Relaxed point defects in Mg5Te4Se (P3m1)

Each is one defect in a periodic cell, named by the atoms that it adds and removes. Nearby atoms may have rearranged, and its site needn't be the most stable one. Unless it was free, the lattice is the bulk crystal's, which may come from another functional.

Cu in place of one Mg atom (CuMg39Se8Te32, charge -1), relaxed in r2SCAN+rVV10:
80
Lattice="8.9805 0 0 4.4902 7.7773 0 0 0 36.4915" pbc="T T T"
Mg 0.007 0.006 0.046
Mg 4.498 0.007 0.042
Mg 2.253 3.895 0.042
Mg 6.743 3.895 0.043
Se 4.503 2.604 0.663
Se 8.994 2.605 0.659
Se 6.75 6.492 0.66
Se 11.237 6.492 0.661
Mg 8.969 2.583 3.246
Mg 6.727 6.469 3.246
Mg 11.21 6.467 3.248
Mg 4.478 2.581 3.25
Te 6.721 3.874 4.204
Te 11.21 3.872 4.207
Te 8.965 7.763 4.208
Te 13.455 7.761 4.192
Mg 0.007 0.003 7.041
Mg 4.495 0.003 7.064
Mg 2.25 3.891 7.063
Mg 6.746 3.895 7.058
Se 4.506 2.604 7.618
Se 8.992 2.594 7.616
Se 6.741 6.492 7.615
Se 11.242 6.492 7.609
Mg 8.968 2.525 10.219
Mg 4.486 2.583 10.219
Mg 6.676 6.494 10.22
Mg 11.264 6.494 10.209
Te 6.731 3.879 11.122
Te 11.204 3.878 11.103
Te 8.97 7.751 11.101
Te 13.455 7.761 11.241
Cu 0.007 0.003 13.871
Mg 11.194 3.92 13.945
Mg 8.994 7.745 13.942
Mg 6.81 3.934 13.962
Te 9.006 2.453 14.76
Te 4.516 2.615 14.816
Te 11.336 6.548 14.771
Te 6.636 6.577 14.76
Mg 8.971 2.555 17.506
Mg 6.708 6.478 17.506
Mg 11.228 6.471 17.51
Mg 4.479 2.575 17.577
Te 6.734 3.878 18.558
Te 11.2 3.875 18.563
Te 8.967 7.744 18.564
Te 13.455 7.757 18.594
Mg 0.017 0.019 21.343
Mg 4.506 0.01 21.325
Mg 2.257 3.906 21.325
Mg 6.755 3.907 21.32
Te 4.51 2.61 22.344
Te 8.997 2.616 22.362
Te 6.755 6.498 22.36
Te 11.243 6.498 22.357
Mg 4.481 2.583 25.119
Mg 8.97 2.585 25.133
Mg 6.726 6.471 25.132
Mg 11.213 6.47 25.129
Te 6.72 3.876 26.144
Te 11.216 3.876 26.142
Te 8.968 7.769 26.141
Te 13.456 7.766 26.143
Mg 0.012 0.014 28.931
Mg 4.503 0.016 28.93
Mg 2.259 3.903 28.931
Mg 6.747 3.902 28.932
Te 4.505 2.61 29.932
Te 8.996 2.61 29.929
Te 6.752 6.498 29.928
Te 11.24 6.498 29.93
Mg 4.482 2.583 32.736
Mg 8.971 2.583 32.735
Mg 6.726 6.472 32.735
Mg 11.217 6.472 32.736
Te 6.723 3.877 33.715
Te 11.213 3.877 33.715
Te 8.968 7.765 33.714
Te 13.458 7.766 33.717

Cu in place of one Mg atom (CuMg39Se8Te32, charge +1, atomic moments summing to 1.3 μB), loosely relaxed in r2SCAN+rVV10:
80
Lattice="8.9805 0 0 4.4902 7.7773 0 0 0 36.4915" pbc="T T T"
Mg 4.503 0.008 0.029
Mg 11.205 3.879 0.001
Se 4.508 2.628 0.548
Se 8.988 2.597 0.61
Se 6.744 6.487 0.574
Se 11.261 6.484 0.552
Mg 4.49 2.605 3.142
Mg 11.237 6.471 3.144
Mg 8.969 2.579 3.189
Mg 6.721 6.469 3.159
Te 6.725 3.882 4.125
Te 11.219 3.881 4.106
Te 4.482 7.761 4.128
Te 8.978 7.774 4.069
Mg 0.011 0.007 6.944
Mg 4.502 0.009 6.906
Mg 2.257 3.898 6.929
Mg 6.745 3.897 6.942
Se 4.504 2.601 7.55
Se 8.999 2.607 7.554
Se 6.758 6.497 7.551
Se 11.236 6.495 7.55
Mg 4.474 2.574 10.119
Mg 8.969 2.579 10.122
Mg 6.726 6.468 10.12
Mg 11.208 6.465 10.119
Te 6.717 3.872 11.097
Te 11.21 3.872 11.104
Te 8.965 7.761 11.107
Te 13.453 7.759 11.096
Mg 0.018 0.026 13.888
Mg 4.508 0.025 13.895
Mg 2.263 3.914 13.894
Mg 6.753 3.915 13.889
Te 4.51 2.619 14.874
Te 8.998 2.619 14.873
Te 6.753 6.508 14.875
Te 11.245 6.508 14.874
Mg 4.468 2.57 17.661
Mg 8.957 2.573 17.662
Mg 6.715 6.463 17.663
Mg 11.201 6.462 17.661
Te 6.71 3.87 18.646
Te 11.203 3.869 18.647
Te 13.448 7.757 18.645
Te 8.958 7.758 18.66
Mg 0.015 0.014 21.432
Mg 2.264 3.911 21.433
Mg 6.745 3.913 21.433
Mg 4.509 0.023 21.451
Te 4.507 2.62 22.438
Te 8.996 2.613 22.404
Te 6.751 6.503 22.429
Te 11.248 6.5 22.436
Mg 4.456 2.572 25.228
Mg 8.943 2.561 25.181
Mg 6.699 6.452 25.217
Mg 11.197 6.451 25.225
Te 11.168 3.849 26.216
Te 6.714 3.853 26.218
Te 8.943 7.749 26.183
Te 13.436 7.761 26.217
Mg 0.011 0.01 29.002
Mg 4.495 0.017 28.956
Mg 6.753 3.908 29.002
Mg 11.191 3.888 28.999
Te 4.485 2.612 29.928
Te 6.754 6.502 29.943
Te 11.223 6.489 29.936
Te 8.962 2.584 30.139
Mg 4.427 2.505 32.693
Cu 8.874 2.504 32.749
Mg 6.7 6.443 32.714
Mg 11.149 6.437 32.706
Te 8.96 0.068 33.601
Te 6.804 3.807 33.6
Te 11.036 3.762 33.618
Te 8.94 7.731 33.717
Mg 0.021 0.021 36.459
Mg 6.768 3.896 36.463

Cu in place of one Mg atom (CuMg39Se8Te32, atomic moments summing to 0.7 μB), relaxed in r2SCAN+rVV10:
80
Lattice="8.9805 0 0 4.4902 7.7773 0 0 0 36.4915" pbc="T T T"
Mg 0.007 0.006 -0.001
Mg 6.742 3.894 -0.004
Se 4.502 2.602 0.646
Se 8.994 2.605 0.641
Se 6.75 6.491 0.641
Se 11.237 6.49 0.642
Mg 4.473 2.576 3.214
Mg 8.965 2.583 3.208
Mg 6.723 6.465 3.208
Mg 11.205 6.464 3.209
Te 6.715 3.872 4.192
Te 11.205 3.871 4.195
Te 8.961 7.758 4.198
Te 13.45 7.76 4.171
Mg 0.011 0.013 6.964
Mg 4.499 0.005 6.998
Mg 2.254 3.897 6.996
Mg 6.743 3.898 6.992
Se 4.504 2.603 7.619
Se 8.993 2.6 7.623
Se 6.739 6.499 7.623
Se 11.253 6.499 7.623
Mg 4.473 2.574 10.178
Mg 8.951 2.556 10.185
Mg 6.679 6.476 10.184
Mg 11.256 6.484 10.182
Te 6.709 3.875 11.133
Te 11.203 3.877 11.13
Te 8.967 7.745 11.124
Te 8.974 0.004 11.27
Mg 4.52 0.046 13.898
Cu 0.055 0.058 13.875
Mg 2.276 3.911 13.909
Mg 6.777 3.932 13.914
Te 8.98 2.497 14.812
Te 6.633 6.559 14.814
Te 11.394 6.587 14.826
Te 4.522 2.625 14.883
Mg 8.955 2.57 17.602
Mg 6.694 6.473 17.609
Mg 11.253 6.485 17.637
Mg 4.479 2.576 17.667
Te 8.975 0.003 18.638
Te 6.726 3.884 18.598
Te 11.195 3.879 18.575
Te 8.964 7.738 18.571
Mg 0.015 0.025 21.424
Mg 4.503 0.006 21.371
Mg 6.752 3.909 21.392
Mg 11.235 3.907 21.375
Te 4.504 2.605 22.342
Te 8.999 2.624 22.376
Te 6.756 6.501 22.371
Te 11.239 6.498 22.36
Mg 4.48 2.582 25.146
Mg 8.971 2.587 25.17
Mg 6.728 6.473 25.166
Mg 11.212 6.471 25.158
Te 6.718 3.877 26.137
Te 11.218 3.878 26.139
Te 8.969 7.769 26.139
Te 13.456 7.766 26.136
Mg 0.011 0.013 28.936
Mg 4.502 0.014 28.938
Mg 2.258 3.902 28.938
Mg 6.746 3.901 28.937
Te 4.505 2.608 29.915
Te 8.995 2.608 29.913
Te 6.75 6.496 29.914
Te 11.24 6.497 29.913
Mg 4.484 2.585 32.714
Mg 8.974 2.584 32.714
Mg 6.728 6.474 32.715
Mg 11.22 6.474 32.713
Te 6.725 3.879 33.684
Te 11.217 3.88 33.681
Te 8.972 7.768 33.681
Te 13.46 7.767 33.685
Mg 4.498 0.006 36.484
Mg 2.253 3.894 36.485
